Relaxed structures: Pm-3m LaAlO3(110) on P42/mnm TiO2(110)

3 cells of LaAlO3(110) on 3 of TiO2(110), with [1-11] along [1-10]; the film is strained by −0.8% and −4.0% in the plane and +1.5% along its normal. The learned potential PET-MAD placed the film on the substrate, for up to three pairs of terminations. DFT then relaxed up to 6 Å on each side of the interface, with the rest of the substrate held and the rest of the film rigid, and the same atoms of each slab alone.

The interface (21 Al, 21 La, 135 O and 36 Ti atoms), relaxed in r2SCAN+rVV10:
213
Lattice="0 6.4877 0 -8.8722 0 0 0 0 51.84" pbc="T T F"
O -8.862 6.484 6.79
O -5.905 6.484 6.79
O -2.947 6.484 6.79
Ti -7.375 0.003 7.851
Ti -4.418 0.003 7.851
Ti -1.461 0.003 7.851
O -7.389 2.026 7.917
O -4.431 2.026 7.917
O -1.474 2.026 7.917
O -7.388 4.46 7.923
O -4.43 4.46 7.923
O -1.473 4.46 7.923
Ti -8.869 3.245 8.245
Ti -5.911 3.245 8.245
Ti -2.954 3.245 8.245
O -5.915 0.003 9.328
O -2.957 0.003 9.328
O 0 0.003 9.328
O -5.915 3.242 10.042
O -2.957 3.242 10.042
O 0 3.242 10.042
Ti -8.861 6.487 11.18
Ti -5.903 6.487 11.18
Ti -2.946 6.487 11.18
O -7.394 1.298 11.289
O -4.436 1.298 11.289
O -1.479 1.298 11.289
O -7.394 5.187 11.289
O -4.437 5.187 11.289
O -1.48 5.187 11.289
Ti -7.394 3.243 11.4
Ti -4.437 3.243 11.4
Ti -1.479 3.243 11.4
O -5.915 3.244 12.576
O -2.957 3.244 12.576
O 0 3.244 12.576
O -5.915 0 13.28
O -2.957 0 13.28
O 0 0 13.28
Ti -7.394 0 14.55
Ti -4.436 0 14.55
Ti -1.479 0 14.55
O -7.394 1.974 14.55
O -4.436 1.974 14.55
O -1.479 1.974 14.55
Ti -5.915 3.244 14.55
Ti -2.957 3.244 14.55
Ti 0 3.244 14.55
O -7.394 4.514 14.55
O -4.436 4.514 14.55
O -1.479 4.514 14.55
O -5.915 0 15.82
O -2.957 0 15.82
O 0 0 15.82
O -5.915 3.244 16.524
O -2.957 3.244 16.524
O 0 3.244 16.524
Ti -5.915 0 17.794
Ti -2.957 0 17.794
Ti 0 0 17.794
O -7.394 1.27 17.794
O -4.436 1.27 17.794
O -1.479 1.27 17.794
Ti -7.394 3.244 17.794
Ti -4.436 3.244 17.794
Ti -1.479 3.244 17.794
O -7.394 5.218 17.794
O -4.436 5.218 17.794
O -1.479 5.218 17.794
O -5.915 3.244 19.064
O -2.957 3.244 19.064
O 0 3.244 19.064
O -5.915 0 19.768
O -2.957 0 19.768
O 0 0 19.768
Ti -4.445 6.446 20.88
O -1.468 1.966 21.032
Ti -2.934 3.154 20.993
Ti -5.956 3.265 21.047
Ti -1.41 6.436 21.05
Ti -7.47 0.033 21.082
O -7.397 1.978 21.083
O -4.452 1.973 21.068
O -7.384 4.521 21.092
O -4.436 4.516 21.1
O -1.513 4.509 21.085
Ti -0.019 3.252 21.332
O -5.912 0.051 22.259
O -2.925 0.068 22.275
O -0.012 6.451 22.307
O -2.861 3.085 23.028
O -6.017 3.233 23.122
O -0.047 3.223 23.131
Ti -4.338 3.167 24.006
O -4.42 5.236 23.983
Ti -5.861 6.38 24.051
Ti -2.916 6.47 24.058
O -7.397 1.224 24.256
O -7.293 5.215 24.434
O -4.438 1.184 24.538
O -1.469 1.247 24.455
Ti -7.404 3.175 24.53
O -1.567 5.285 24.593
Ti -8.779 0.007 24.677
Ti -1.628 3.139 24.81
O -3.377 3.605 25.421
O -0.025 3.543 25.621
O -6.513 2.842 26.14
O -8.408 0.279 26.429
O -1.918 2.53 26.738
O -5.073 5.242 26.707
Al -5.902 3.804 27.619
O -1.719 0.121 27.728
La -5.977 0.495 27.733
La -3.064 4.619 27.733
O -4.444 2.501 27.755
La -8.787 2.579 27.808
Al -2.889 1.52 27.899
O -7.474 4.753 27.865
Al -0.059 5.841 27.91
O -3.834 0.369 29.036
O -6.683 2.539 29.101
O -0.794 4.617 29.057
O -8.274 0.447 29.159
O -5.213 4.615 29.206
O -2.231 2.435 29.287
O -5.992 0.354 30.459
Al -7.439 1.47 30.51
La -4.506 2.55 30.473
Al -1.514 3.614 30.52
La -7.403 4.685 30.485
O -2.982 4.717 30.483
Al -4.49 5.777 30.461
La -1.544 0.366 30.566
O -0.01 2.579 30.565
O -3.74 0.396 31.814
O -6.666 2.537 31.845
O -0.782 4.734 31.836
O -8.177 0.388 31.863
O -2.244 2.561 31.902
O -5.208 4.724 31.874
La -5.959 0.376 33.213
O -1.523 0.376 33.213
Al -3.002 1.458 33.213
O -4.481 2.539 33.213
La -0.045 2.539 33.213
Al -5.959 3.62 33.213
O -7.438 4.702 33.213
La -3.002 4.702 33.213
Al -0.045 5.783 33.213
O -8.177 0.376 34.567
O -3.741 0.376 34.567
O -6.699 2.539 34.567
O -2.263 2.539 34.567
O -5.22 4.702 34.567
O -0.784 4.702 34.567
O -5.959 0.376 35.921
La -1.523 0.376 35.921
Al -7.438 1.458 35.921
La -4.481 2.539 35.921
O -0.045 2.539 35.921
Al -1.523 3.62 35.921
La -7.438 4.702 35.921
O -3.002 4.702 35.921
Al -4.481 5.783 35.921
O -8.177 0.376 37.276
O -3.741 0.376 37.276
O -6.699 2.539 37.276
O -2.263 2.539 37.276
O -5.22 4.702 37.276
O -0.784 4.702 37.276
La -5.959 0.376 38.63
O -1.523 0.376 38.63
Al -3.002 1.458 38.63
O -4.481 2.539 38.63
La -0.045 2.539 38.63
Al -5.959 3.62 38.63
O -7.438 4.702 38.63
La -3.002 4.702 38.63
Al -0.045 5.783 38.63
O -8.157 0.404 39.94
O -2.242 2.566 39.94
O -5.199 4.729 39.94
O -3.728 0.396 40.005
O -6.685 2.558 40.005
O -0.77 4.721 40.005
O -5.95 0.387 41.337
La -1.536 0.366 41.305
Al -7.433 1.462 41.344
La -4.493 2.528 41.305
O -0.035 2.55 41.337
Al -1.518 3.625 41.344
La -7.45 4.691 41.305
O -2.993 4.712 41.337
Al -4.475 5.787 41.344
O -8.224 0.313 42.564
O -2.309 2.476 42.564
O -5.267 4.638 42.564
O -3.74 0.36 42.781
O -6.697 2.523 42.781
O -0.782 4.685 42.781
Al -2.915 1.581 44.014
Al -5.872 3.743 44.014
Al -8.83 5.906 44.014
La -5.958 0.326 44.091
La -0.044 2.489 44.091
La -3.001 4.652 44.091
O -1.628 0.228 44.253
O -4.586 2.39 44.253
O -7.543 4.553 44.253
O -7.975 0.636 45.099
O -2.06 2.798 45.099
O -5.018 4.961 45.099

The strained slab of Pm-3m LaAlO3(110) alone (21 Al, 21 La and 63 O atoms), relaxed in r2SCAN+rVV10:
105
Lattice="0 6.4877 0 -8.8722 0 0 0 0 32" pbc="T T F"
O -7.983 0.606 6.811
O -2.067 2.769 6.811
O -5.025 4.932 6.811
O -1.626 0.213 7.674
O -4.584 2.376 7.673
O -7.541 4.538 7.674
La -5.954 0.316 7.784
La -0.039 2.478 7.784
La -2.996 4.641 7.784
Al -2.914 1.565 7.901
Al -5.871 3.728 7.901
Al -8.829 5.89 7.901
O -3.745 0.341 9.116
O -6.702 2.503 9.116
O -0.787 4.665 9.116
O -8.226 0.291 9.35
O -2.312 2.454 9.35
O -5.269 4.616 9.35
La -1.534 0.344 10.599
O -5.949 0.37 10.571
Al -7.434 1.443 10.566
La -4.492 2.507 10.6
O -0.035 2.533 10.571
Al -1.52 3.605 10.566
La -7.449 4.669 10.599
O -2.992 4.696 10.571
Al -4.477 5.768 10.566
O -3.728 0.382 11.902
O -6.685 2.545 11.902
O -0.77 4.707 11.902
O -8.157 0.389 11.977
O -2.242 2.551 11.977
O -5.2 4.713 11.977
La -5.96 0.357 13.292
O -1.524 0.357 13.292
Al -3.003 1.438 13.292
O -4.482 2.519 13.292
La -0.045 2.519 13.292
Al -5.96 3.601 13.292
O -7.439 4.682 13.292
La -3.003 4.682 13.292
Al -0.045 5.763 13.292
O -8.178 0.357 14.646
O -3.742 0.357 14.646
O -6.7 2.519 14.646
O -2.263 2.519 14.646
O -5.221 4.682 14.646
O -0.785 4.682 14.646
O -5.96 0.357 16
La -1.524 0.357 16
Al -7.439 1.438 16
La -4.482 2.519 16
O -0.045 2.519 16
Al -1.524 3.601 16
La -7.439 4.682 16
O -3.003 4.682 16
Al -4.482 5.763 16
O -8.178 0.357 17.354
O -3.742 0.357 17.354
O -6.7 2.519 17.354
O -2.263 2.519 17.354
O -5.221 4.682 17.354
O -0.785 4.682 17.354
La -5.96 0.357 18.709
O -1.524 0.357 18.709
Al -3.003 1.438 18.709
O -4.482 2.519 18.709
La -0.045 2.519 18.709
Al -5.96 3.601 18.709
O -7.439 4.682 18.709
La -3.003 4.682 18.709
Al -0.045 5.763 18.709
O -8.158 0.384 20.019
O -2.243 2.547 20.019
O -5.2 4.709 20.019
O -3.729 0.377 20.084
O -6.686 2.539 20.084
O -0.771 4.702 20.084
La -1.536 0.346 21.384
O -5.951 0.368 21.415
Al -7.434 1.443 21.423
La -4.494 2.509 21.384
O -0.036 2.53 21.415
Al -1.519 3.605 21.423
La -7.451 4.671 21.384
O -2.994 4.693 21.415
Al -4.476 5.768 21.423
O -8.225 0.294 22.643
O -2.31 2.456 22.643
O -5.268 4.619 22.643
O -3.74 0.341 22.86
O -6.698 2.503 22.86
O -0.783 4.666 22.86
Al -2.916 1.561 24.093
Al -5.873 3.724 24.093
Al -8.831 5.886 24.093
La -5.959 0.307 24.17
La -0.045 2.47 24.17
La -3.002 4.632 24.17
O -1.629 0.208 24.332
O -4.587 2.371 24.332
O -7.544 4.534 24.332
O -7.976 0.616 25.178
O -2.061 2.779 25.178
O -5.019 4.941 25.178
